Relaxed surfaces of InFe3O6 (Ia-3)

Miller indices refer to the conventional cell with roughly a = 9.6 Å. A slab's termination, or an adsorbate's site, needn't be the most stable one. Unless it was free, the lattice is the bulk crystal's, which may come from another functional.

A (111) slab (48 Fe, 16 In and 96 O atoms), relaxed in r2SCAN+U:
160
Lattice="13.5784 0 0 -6.7683 11.7789 0 0 0 24.6491" pbc="T T F"
O 1.81 0.94 7.215
O 11.9 1.029 7.22
O 6.79 9.73 7.228
O 0.274 3.884 7.547
O -3.493 9.583 7.545
O 3.343 9.993 7.545
O 3.208 3.823 7.638
O 1.529 6.833 7.585
O -1.582 7.022 7.592
O 0.163 9.633 7.589
O 8.717 0.805 7.661
O 8.55 7.068 7.653
In -6.73 11.75 7.87
Fe -0.077 5.74 7.987
Fe 1.914 8.762 7.979
Fe -1.697 8.997 7.988
Fe -1.331 2.742 8.15
In 3.359 5.82 8.13
In -3.353 5.948 8.128
In 0.124 11.72 8.126
Fe 10.433 0.106 8.176
O 6.5 2.088 8.156
Fe 1.748 2.666 8.165
O 8.535 4.517 8.214
O 5.438 5.058 8.22
Fe 8.317 8.91 8.178
Fe 5.134 9.179 8.152
Fe -3.649 11.568 8.15
Fe 8.477 2.632 8.416
Fe 4.898 3.092 8.417
Fe 7.097 5.951 8.423
O -1.829 4.599 8.813
O 3.748 7.803 8.8
O -1.801 11.042 8.818
O 3.634 1.577 8.861
O 10.43 2.275 8.875
O 6.426 7.825 8.882
O 0.001 1.808 9.172
O 5.272 10.8 9.172
O -5.119 10.882 9.172
O 0.249 5.893 9.897
O -1.687 8.63 9.906
O 1.621 8.933 9.907
O 7.16 0.016 10.287
O 1.853 3.195 10.281
O 3.312 5.532 10.285
O 10.014 6.124 10.284
O -4.838 8.554 10.251
O 3.135 11.702 10.263
O 8.216 2.827 10.417
O 5.217 3.191 10.405
O 7.053 5.636 10.429
Fe -1.666 5.063 10.725
Fe 3.3 7.709 10.735
Fe -1.467 10.68 10.738
In 0.055 7.82 10.83
Fe 6.63 1.8 10.925
In 3.432 1.942 10.937
In 10.219 1.919 10.937
Fe 8.744 4.754 10.891
Fe 5.134 5.118 10.888
In 6.854 7.823 10.938
Fe 1.564 4.939 11.042
Fe -3.204 7.942 11.028
Fe 1.788 10.582 11.032
Fe 0.279 2.001 11.079
Fe -5.085 10.527 11.071
Fe 4.952 10.926 11.083
O 1.746 0.682 11.405
O 12.147 1.081 11.403
O 6.611 9.894 11.416
O 3.596 9.447 11.549
O 5.034 0.668 11.63
O -0.294 3.948 11.57
O 10.503 3.94 11.614
O 4.957 7.05 11.641
O -3.131 10.045 11.564
O -1.495 6.706 11.855
O 1.792 7.014 11.86
O -0.129 9.716 11.877
O 7.017 1.981 12.786
O 5.132 4.69 12.773
O 8.403 4.967 12.786
O 1.946 4.643 13.004
O -3.628 7.754 12.978
O 1.854 11.017 13.001
O 10.02 1.643 13.072
O 3.295 2.245 13.072
O 7.199 7.776 13.072
O 0.286 1.801 13.231
O -5.262 10.612 13.228
O 5.123 11.022 13.218
Fe 1.934 0.769 13.551
Fe 5.103 1.137 13.595
Fe 11.975 1.196 13.55
Fe 10.087 3.762 13.6
Fe 5.343 6.759 13.594
Fe 6.616 9.693 13.564
In 0.039 3.888 13.692
Fe 1.762 6.588 13.725
Fe -1.856 6.946 13.719
In -3.33 9.783 13.692
In 3.461 9.761 13.69
Fe 0.267 9.89 13.744
In 6.845 3.888 13.812
Fe 8.369 1.019 13.913
Fe 3.597 3.986 13.903
Fe 8.565 6.654 13.895
O -0.15 6.061 14.224
O 1.672 8.502 14.199
O -1.353 8.841 14.203
O 3.748 0.002 14.335
O -3.117 5.573 14.337
O 11.738 3.156 14.372
O 3.58 6.139 14.356
O 5.036 8.489 14.36
O -0.258 11.7 14.356
O 5.272 2.761 14.737
O 8.607 3.078 14.742
O 6.653 5.809 14.747
O 1.631 0.884 15.484
O 12.05 0.863 15.478
O 6.893 9.903 15.467
O 8.704 0.62 15.81
O 0.469 3.873 15.764
O 3.135 3.881 15.827
O 8.723 7.094 15.806
O -3.538 9.423 15.762
O 3.281 10.106 15.772
Fe -0.212 5.741 16.21
Fe 1.98 8.584 16.212
Fe -1.59 9.083 16.214
Fe -1.402 2.784 16.449
O 1.453 6.636 16.429
Fe 5.122 9.057 16.441
O 0.38 9.594 16.393
In 6.768 0.001 16.502
Fe 10.543 0.14 16.483
Fe 1.756 2.544 16.484
In 10.251 5.774 16.499
In 3.533 5.886 16.502
O -1.661 7.19 16.451
Fe 8.225 8.974 16.493
Fe -3.541 11.595 16.477
Fe 4.964 2.948 16.646
Fe 8.592 2.746 16.657
Fe 6.973 5.971 16.652
In -6.715 11.741 16.777
O 6.738 2.075 17.042
O -1.668 4.624 16.963
O 8.461 4.686 17.038
O 5.351 4.876 17.046
O 3.676 7.893 16.979
O -1.804 10.9 16.992
O 3.562 1.684 17.092
O 10.365 2.089 17.09
O 6.64 7.837 17.087
O 0.124 1.977 17.443
O -4.999 10.668 17.43
O 5.092 10.782 17.431
